Relaxed structures from a DFT study of Ga on As's site at the perfect screw dislocation in GaAs (F-43m)

They can include metastable forms and reference structures, such as a clean host or a free molecule. Learned potentials proposed many of the starting structures, and made any amorphous part.

The defect in the dipole's cell (As287Ga289), relaxed in r2SCAN:
576
Lattice="21.2493 -19.6576 2.0034 20.655 19.6576 -2.0062 0 0 16.0337" pbc="T T T"
Ga 30.109 10.218 -0.966
As 13.84 9.363 -0.762
As 27.777 9.458 -0.752
Ga 13.841 6.904 -0.686
As 25.466 6.178 -0.56
Ga 16.14 10.234 -0.636
Ga 23.125 10.263 -0.57
As 16.125 12.713 -0.625
Ga 25.432 13.556 -0.593
As 18.509 6.134 -0.514
Ga 20.821 6.971 -0.491
As 20.809 9.427 -0.537
As 23.114 12.719 -0.512
Ga 18.453 13.503 -0.495
Ga 18.538 3.679 -0.364
As 18.423 15.955 -0.352
Ga 20.734 16.795 -0.305
Ga 40.773 0.423 0.046
As 20.69 19.24 -0.015
Ga 5.8 0.483 0.115
Ga 29.962 0.525 0.298
As 25.686 -3.658 0.384
Ga 14.12 -2.957 0.383
As 5.697 2.923 0.389
Ga 27.997 -2.811 0.462
Ga 35.993 3.618 0.454
Ga 8.01 3.698 0.622
As 11.853 -3.889 0.694
As 33.662 2.786 0.7
As 8.014 6.165 0.733
As 30.399 -6.938 0.829
Ga 11.811 -6.305 0.776
Ga 31.29 6.936 0.921
As 10.335 9.407 0.976
As 31.294 9.398 0.989
As 9.462 -6.982 1.122
Ga 10.332 6.945 1.059
Ga 32.703 -6.124 1.187
As 28.941 6.246 1.227
Ga 12.663 10.186 1.198
As 32.69 -3.642 1.274
As 12.73 2.788 1.328
Ga 28.946 3.825 1.311
Ga 26.618 10.275 1.295
As 15.016 6.102 1.365
As 17.313 9.411 1.391
As 24.296 9.454 1.419
As 26.618 12.736 1.364
Ga 14.974 13.476 1.397
Ga 7.044 -2.771 1.53
Ga 15.032 3.641 1.516
As 21.99 6.159 1.522
Ga 17.326 6.946 1.457
Ga 24.303 6.998 1.451
Ga 19.632 10.231 1.462
As 19.617 12.686 1.505
Ga 21.932 13.518 1.514
As 4.743 -3.642 1.585
Ga 35.011 -2.856 1.552
As 26.656 2.904 1.587
As 10.716 -0.572 1.66
As 19.708 2.856 1.678
Ga 22.011 3.703 1.666
As 21.897 15.97 1.67
Ga 12.948 0.37 1.917
Ga 26.587 0.437 1.906
As 17.498 -0.452 2.023
As 24.322 -0.397 1.985
As 34.871 -0.432 1.959
Ga 2.308 0.442 2.014
Ga 19.789 0.408 1.968
Ga 37.214 0.384 2.018
As 6.966 -0.335 2.099
As 20.035 -16.788 2.31
Ga 22.332 -15.942 2.319
As 22.186 -3.69 2.287
Ga 17.565 -2.904 2.275
Ga 24.486 -2.836 2.322
As 19.917 -6.986 2.445
Ga 22.226 -6.143 2.446
As 15.266 -3.755 2.405
As 37.177 2.823 2.41
Ga 4.547 3.732 2.414
As 22.296 -13.49 2.452
Ga 17.633 -12.738 2.504
Ga 24.605 -12.656 2.522
As 24.596 -10.199 2.548
Ga 19.934 -9.442 2.498
Ga 15.277 -6.21 2.543
As 15.317 -13.577 2.61
As 17.62 -10.281 2.552
As 26.907 -6.901 2.601
As 29.259 -3.62 2.599
Ga 10.614 -2.919 2.614
Ga 26.908 -9.356 2.677
As 9.181 3.013 2.723
Ga 12.966 -9.486 2.767
As 12.968 -7.035 2.777
Ga 29.236 -6.09 2.775
Ga 32.465 3.664 2.795
Ga 30.018 0.604 2.903
As 32.475 6.119 2.87
Ga 30.114 10.237 3.048
Ga 9.084 0.607 3.068
As 11.524 6.111 3.131
As 33.915 -7.02 3.179
Ga 8.291 -6.109 3.19
Ga 11.528 3.643 3.229
Ga 31.558 -2.901 3.344
As 30.122 3.007 3.27
Ga 13.84 6.925 3.328
Ga 27.782 7.006 3.285
As 13.829 9.386 3.253
As 27.784 9.461 3.275
As 8.318 -3.637 3.362
Ga 16.15 10.199 3.389
Ga 23.121 10.254 3.438
As 16.143 12.653 3.411
Ga 25.428 13.544 3.407
As 36.216 -3.729 3.518
As 18.498 6.128 3.489
As 25.466 6.188 3.452
Ga 20.814 6.964 3.513
As 20.804 9.421 3.466
As 23.112 12.709 3.492
Ga 18.455 13.49 3.522
Ga 3.546 -2.835 3.647
As 16.217 2.816 3.581
Ga 18.526 3.669 3.643
Ga 25.484 3.734 3.572
Ga 38.521 -2.891 3.683
As 23.18 2.892 3.691
As 18.428 15.944 3.671
Ga 20.731 16.792 3.711
As 27.9 -0.333 3.879
As 3.402 -0.397 3.999
As 20.948 -0.42 3.998
As 38.463 -0.444 3.954
Ga 16.261 0.375 3.965
Ga 23.223 0.443 3.97
Ga 40.758 0.406 4.008
As 20.646 19.239 3.997
As 13.935 -0.483 4.069
Ga 5.667 0.436 4.083
Ga 33.9 0.382 4.097
As 23.496 -16.767 4.297
Ga 18.836 -15.994 4.341
As 18.73 -3.725 4.294
Ga 21.027 -2.869 4.262
As 31.662 -0.56 4.315
Ga 18.757 -6.179 4.443
As 25.682 -3.638 4.386
Ga 14.076 -2.929 4.391
Ga 27.984 -2.768 4.437
As 5.719 2.905 4.401
As 18.808 -13.538 4.486
As 25.769 -13.472 4.532
Ga 21.12 -12.695 4.464
As 21.106 -10.238 4.503
Ga 23.42 -9.398 4.536
As 16.45 -7.021 4.534
As 23.406 -6.94 4.474
Ga 35.986 3.636 4.476
Ga 16.457 -9.475 4.573
Ga 25.72 -6.097 4.56
Ga 14.148 -12.759 4.66
Ga 28.08 -12.652 4.7
As 14.147 -10.309 4.724
As 28.077 -10.2 4.703
As 11.745 -3.668 4.681
As 33.677 2.795 4.683
Ga 8.004 3.832 4.683
As 30.407 -6.965 4.841
Ga 11.76 -6.154 4.778
As 7.991 6.254 4.757
Ga 30.401 -9.419 4.928
Ga 31.281 6.942 4.934
As 10.337 9.413 4.985
As 31.289 9.399 5.002
As 9.453 -6.955 5.14
Ga 10.335 6.956 5.066
Ga 32.759 -6.293 5.181
As 28.961 6.159 5.25
Ga 12.662 10.187 5.24
As 32.798 -3.878 5.259
Ga 26.606 10.284 5.305
As 12.723 2.735 5.368
Ga 28.953 3.693 5.363
As 15.012 6.078 5.371
As 17.321 9.384 5.411
As 24.291 9.45 5.43
As 26.6 12.736 5.377
Ga 14.981 13.437 5.417
Ga 35.07 -2.951 5.547
Ga 7.066 -2.819 5.503
Ga 15.028 3.613 5.533
As 21.984 6.163 5.53
Ga 17.326 6.925 5.473
Ga 24.298 6.993 5.463
Ga 19.637 10.221 5.472
As 19.63 12.678 5.515
Ga 21.944 13.519 5.521
As 4.75 -3.66 5.582
As 26.636 2.924 5.595
Ga 9.051 0.553 5.673
As 19.706 2.861 5.683
Ga 22.011 3.709 5.671
As 21.918 15.974 5.674
Ga 19.77 0.409 5.945
Ga 26.728 0.483 5.858
As 17.492 -0.457 5.971
As 35.145 -0.511 5.953
As 6.848 -0.396 6.028
As 24.425 -0.379 5.984
Ga 37.387 0.376 6.026
Ga 12.852 0.327 6.133
Ga 2.287 0.437 6.053
As 20.017 -16.806 6.307
Ga 22.319 -15.959 6.318
As 22.198 -3.681 6.301
Ga 17.555 -2.906 6.27
Ga 24.499 -2.822 6.334
As 15.258 -3.762 6.387
As 37.202 2.809 6.403
Ga 4.537 3.727 6.394
As 22.292 -13.504 6.457
Ga 17.634 -12.734 6.514
Ga 24.602 -12.664 6.53
Ga 19.936 -9.437 6.508
As 19.923 -6.981 6.458
Ga 15.275 -6.216 6.539
Ga 22.233 -6.137 6.456
As 15.32 -13.566 6.628
As 17.624 -10.277 6.564
As 24.588 -10.209 6.555
As 26.893 -6.93 6.602
As 29.213 -3.654 6.574
Ga 12.962 -9.486 6.745
Ga 26.905 -9.387 6.679
As 12.959 -7.032 6.728
As 9.177 2.867 6.656
Ga 29.212 -6.112 6.77
Ga 10.611 -3.022 6.829
Ga 32.437 3.633 6.812
As 31.635 -0.598 6.902
As 32.465 6.095 6.874
Ga 31.553 -3.024 7.148
As 10.701 -0.596 7.085
As 11.51 6.103 7.134
Ga 30.113 10.213 7.068
Ga 8.272 -6.121 7.217
Ga 11.483 3.641 7.204
As 33.908 -7.019 7.251
As 30.123 2.868 7.347
Ga 13.84 6.893 7.333
Ga 27.778 7.013 7.263
As 13.842 9.347 7.258
As 27.777 9.459 7.271
As 8.274 -3.662 7.406
Ga 16.155 10.184 7.404
Ga 23.124 10.263 7.449
As 16.154 12.637 7.427
Ga 25.432 13.555 7.426
As 36.225 -3.775 7.543
As 18.508 6.135 7.507
As 25.468 6.181 7.46
Ga 20.82 6.971 7.527
As 20.808 9.426 7.482
As 23.114 12.719 7.507
Ga 18.465 13.479 7.53
Ga 3.568 -2.828 7.647
As 16.241 2.822 7.599
Ga 25.486 3.726 7.612
Ga 38.519 -2.909 7.706
As 23.177 2.892 7.697
Ga 18.538 3.681 7.655
As 18.446 15.93 7.679
Ga 20.748 16.785 7.714
Ga 33.79 0.318 7.851
Ga 23.218 0.44 7.939
As 38.46 -0.465 8.022
As 3.505 -0.384 8.001
As 20.923 -0.415 7.989
As 27.768 -0.392 7.957
Ga 16.425 0.384 7.971
Ga 40.743 0.398 8.046
As 20.693 19.233 7.978
As 14.187 -0.505 8.058
Ga 5.805 0.48 8.129
As 23.481 -16.77 8.307
Ga 18.845 -15.992 8.349
As 18.716 -3.72 8.299
Ga 21.015 -2.865 8.265
Ga 29.977 0.549 8.304
As 25.681 -3.66 8.395
Ga 14.12 -2.957 8.402
As 5.697 2.92 8.405
As 18.812 -13.54 8.491
As 25.767 -13.475 8.543
Ga 21.121 -12.699 8.47
As 21.106 -10.244 8.51
Ga 23.417 -9.405 8.545
As 16.437 -7.018 8.543
As 23.402 -6.95 8.483
Ga 18.747 -6.177 8.451
Ga 27.99 -2.815 8.467
Ga 35.991 3.593 8.467
Ga 16.447 -9.476 8.582
Ga 25.715 -6.114 8.565
As 33.683 2.707 8.64
Ga 8.01 3.696 8.638
Ga 14.136 -12.755 8.671
Ga 28.073 -12.634 8.743
As 14.126 -10.292 8.733
As 28.073 -10.185 8.729
As 11.853 -3.889 8.714
As 8.012 6.162 8.75
As 30.394 -6.952 8.842
Ga 11.811 -6.306 8.798
Ga 30.405 -9.414 8.939
Ga 31.308 6.903 8.963
As 10.333 9.403 8.992
As 31.302 9.374 9.023
As 9.463 -6.985 9.149
Ga 10.331 6.942 9.075
Ga 32.699 -6.145 9.195
Ga 12.663 10.177 9.212
As 32.678 -3.664 9.294
As 12.729 2.787 9.347
Ga 28.968 3.825 9.331
As 28.947 6.244 9.25
Ga 26.617 10.275 9.316
As 15.017 6.099 9.385
As 17.32 9.396 9.434
As 24.296 9.454 9.438
As 26.617 12.737 9.383
Ga 14.975 13.451 9.412
Ga 35.035 -2.967 9.522
Ga 7.045 -2.772 9.547
Ga 15.031 3.639 9.536
As 21.99 6.159 9.54
Ga 17.33 6.937 9.488
Ga 24.303 6.999 9.47
Ga 19.636 10.226 9.486
As 19.624 12.68 9.534
Ga 21.936 13.519 9.536
As 4.743 -3.642 9.603
As 26.672 2.904 9.607
As 10.716 -0.571 9.678
As 19.708 2.857 9.696
Ga 22.011 3.703 9.684
As 21.902 15.971 9.695
As 34.921 -0.538 9.874
Ga 12.947 0.37 9.935
Ga 26.592 0.435 9.91
As 17.498 -0.452 10.041
As 24.325 -0.398 9.996
Ga 2.308 0.439 10.015
Ga 19.789 0.408 9.986
Ga 37.245 0.361 10.041
As 6.967 -0.336 10.116
As 20.014 -16.811 10.319
Ga 22.316 -15.956 10.332
As 22.186 -3.693 10.302
Ga 17.565 -2.904 10.293
Ga 24.486 -2.838 10.337
As 15.266 -3.757 10.424
As 37.178 2.797 10.421
Ga 4.543 3.73 10.427
As 22.285 -13.503 10.468
Ga 17.627 -12.753 10.52
Ga 24.596 -12.666 10.538
Ga 19.93 -9.449 10.514
As 19.915 -6.992 10.461
Ga 22.224 -6.146 10.462
As 15.312 -13.599 10.623
As 17.617 -10.293 10.567
As 24.587 -10.209 10.565
As 26.893 -6.915 10.617
Ga 15.277 -6.212 10.562
As 29.215 -3.648 10.602
Ga 10.613 -2.919 10.633
Ga 26.899 -9.368 10.693
As 9.181 3.014 10.74
Ga 12.967 -9.493 10.79
As 12.968 -7.04 10.798
Ga 29.22 -6.114 10.785
Ga 32.529 3.504 10.826
Ga 29.992 0.603 10.899
As 32.505 6.01 10.898
Ga 9.083 0.608 11.086
As 11.526 6.114 11.149
Ga 30.116 10.231 11.067
As 33.912 -7.028 11.193
Ga 8.291 -6.108 11.212
Ga 11.528 3.645 11.247
As 30.142 2.99 11.296
Ga 13.842 6.928 11.346
Ga 27.783 7.002 11.305
As 13.83 9.393 11.271
As 27.784 9.458 11.293
As 8.317 -3.636 11.383
Ga 31.488 -2.949 11.35
Ga 16.144 10.216 11.419
As 16.135 12.684 11.442
Ga 25.428 13.548 11.426
As 36.226 -3.752 11.518
As 18.502 6.123 11.515
As 25.466 6.185 11.468
Ga 20.815 6.963 11.533
As 20.807 9.419 11.489
Ga 23.122 10.255 11.457
As 23.113 12.711 11.513
Ga 18.455 13.503 11.543
As 16.217 2.815 11.599
Ga 25.488 3.731 11.589
Ga 38.531 -2.889 11.697
Ga 3.548 -2.833 11.666
As 23.183 2.889 11.706
Ga 18.527 3.665 11.664
As 18.423 15.955 11.696
Ga 20.728 16.8 11.732
As 27.885 -0.344 11.892
As 3.398 -0.393 12.01
As 20.951 -0.423 12.013
As 38.508 -0.447 11.966
Ga 33.828 0.06 12.005
Ga 16.261 0.374 11.984
Ga 23.227 0.439 11.984
Ga 40.787 0.406 12.007
As 20.651 19.248 12.017
As 13.935 -0.484 12.087
Ga 5.663 0.439 12.096
As 23.492 -16.771 12.309
As 18.73 -3.73 12.311
Ga 21.028 -2.873 12.278
Ga 18.834 -16.008 12.359
As 25.674 -3.644 12.404
Ga 14.076 -2.93 12.408
As 31.549 -0.624 12.354
As 5.719 2.908 12.416
As 18.801 -13.551 12.502
As 25.766 -13.474 12.548
Ga 21.113 -12.703 12.483
As 21.101 -10.245 12.52
As 23.401 -6.945 12.491
Ga 18.754 -6.185 12.46
Ga 27.976 -2.778 12.46
Ga 36.005 3.569 12.512
Ga 16.454 -9.489 12.59
Ga 23.415 -9.403 12.553
As 16.448 -7.032 12.551
Ga 25.715 -6.102 12.578
Ga 14.15 -12.792 12.68
Ga 28.078 -12.655 12.716
As 14.145 -10.335 12.742
As 28.072 -10.204 12.72
As 11.744 -3.67 12.699
Ga 8.005 3.837 12.699
Ga 11.759 -6.157 12.796
As 33.75 2.561 12.754
As 7.994 6.26 12.774
Ga 30.397 -9.424 12.945
As 30.393 -6.971 12.856
Ga 31.292 6.906 12.937
As 10.342 9.427 13.003
As 31.292 9.374 13.009
Ga 10.34 6.966 13.082
As 9.453 -6.96 13.159
Ga 32.745 -6.306 13.188
As 32.741 -3.889 13.252
As 28.964 6.148 13.265
Ga 12.669 10.209 13.254
Ga 26.605 10.285 13.319
Ga 34.944 -2.814 13.373
As 12.723 2.737 13.384
Ga 28.958 3.682 13.392
As 15.013 6.083 13.388
As 17.32 9.396 13.43
As 24.292 9.448 13.446
As 26.601 12.737 13.393
Ga 14.94 13.573 13.393
Ga 7.064 -2.813 13.521
As 21.985 6.159 13.547
Ga 17.325 6.932 13.493
Ga 24.297 6.992 13.479
Ga 19.638 10.229 13.49
As 19.627 12.686 13.535
Ga 21.942 13.525 13.539
As 4.749 -3.656 13.602
As 26.638 2.918 13.612
Ga 15.029 3.615 13.55
Ga 9.047 0.556 13.691
As 19.707 2.855 13.7
Ga 22.011 3.706 13.686
As 21.913 15.98 13.694
Ga 26.726 0.478 13.878
As 17.493 -0.461 13.987
As 6.841 -0.391 14.046
As 24.423 -0.383 14.001
Ga 19.773 0.404 13.962
Ga 37.432 0.392 14.04
Ga 35.208 -0.339 14.117
Ga 12.852 0.329 14.15
Ga 2.29 0.441 14.071
As 20.022 -16.806 14.326
Ga 22.32 -15.958 14.333
As 22.197 -3.685 14.319
Ga 17.555 -2.91 14.286
As 15.258 -3.766 14.403
Ga 24.499 -2.826 14.356
As 37.255 2.833 14.446
Ga 4.54 3.731 14.41
As 22.294 -13.503 14.474
Ga 17.625 -12.756 14.535
Ga 24.603 -12.663 14.546
Ga 19.93 -9.446 14.525
As 19.919 -6.988 14.475
Ga 22.23 -6.141 14.474
As 15.31 -13.614 14.648
As 17.617 -10.294 14.581
As 24.588 -10.209 14.572
As 26.891 -6.93 14.62
Ga 15.273 -6.221 14.555
As 29.207 -3.654 14.596
Ga 26.905 -9.386 14.696
As 12.958 -7.04 14.742
As 9.177 2.872 14.672
Ga 12.961 -9.497 14.759
Ga 29.208 -6.108 14.79
Ga 10.61 -3.02 14.844
Ga 32.433 3.595 14.853
As 32.466 6.071 14.88
As 31.644 -0.576 14.95
As 10.699 -0.593 15.101
Ga 8.27 -6.116 15.23
Ga 31.541 -2.993 15.165
Ga 11.485 3.646 15.22
As 11.512 6.111 15.151
As 33.902 -6.986 15.262
Ga 27.775 7.011 15.275
As 8.274 -3.657 15.421
As 30.113 2.85 15.376
As 36.146 -3.552 15.499
As 16.241 2.821 15.614
Ga 25.48 3.723 15.625
Ga 3.564 -2.824 15.667
Ga 38.502 -2.843 15.71
As 23.172 2.888 15.712
Ga 33.839 0.446 15.919
As 3.498 -0.38 16.025
As 20.924 -0.418 16.006
As 27.749 -0.394 15.986
Ga 16.426 0.383 15.986
Ga 23.219 0.438 15.958
As 14.187 -0.506 16.073
As 38.501 -0.411 16.058
As 23.485 -16.765 16.323
As 18.715 -3.723 16.316
Ga 21.015 -2.868 16.283
Ga 18.874 -15.959 16.375
As 18.829 -13.515 16.513
Ga 21.134 -12.682 16.487
As 21.113 -10.232 16.528
As 23.406 -6.944 16.502
Ga 18.746 -6.179 16.467
As 25.771 -13.47 16.559
Ga 16.444 -9.481 16.598
Ga 23.424 -9.397 16.562
As 16.435 -7.022 16.559
Ga 25.718 -6.11 16.585
Ga 14.133 -12.767 16.684
As 14.124 -10.3 16.747
As 28.078 -10.178 16.745
Ga 28.077 -12.628 16.76
Ga 30.409 -9.402 16.958
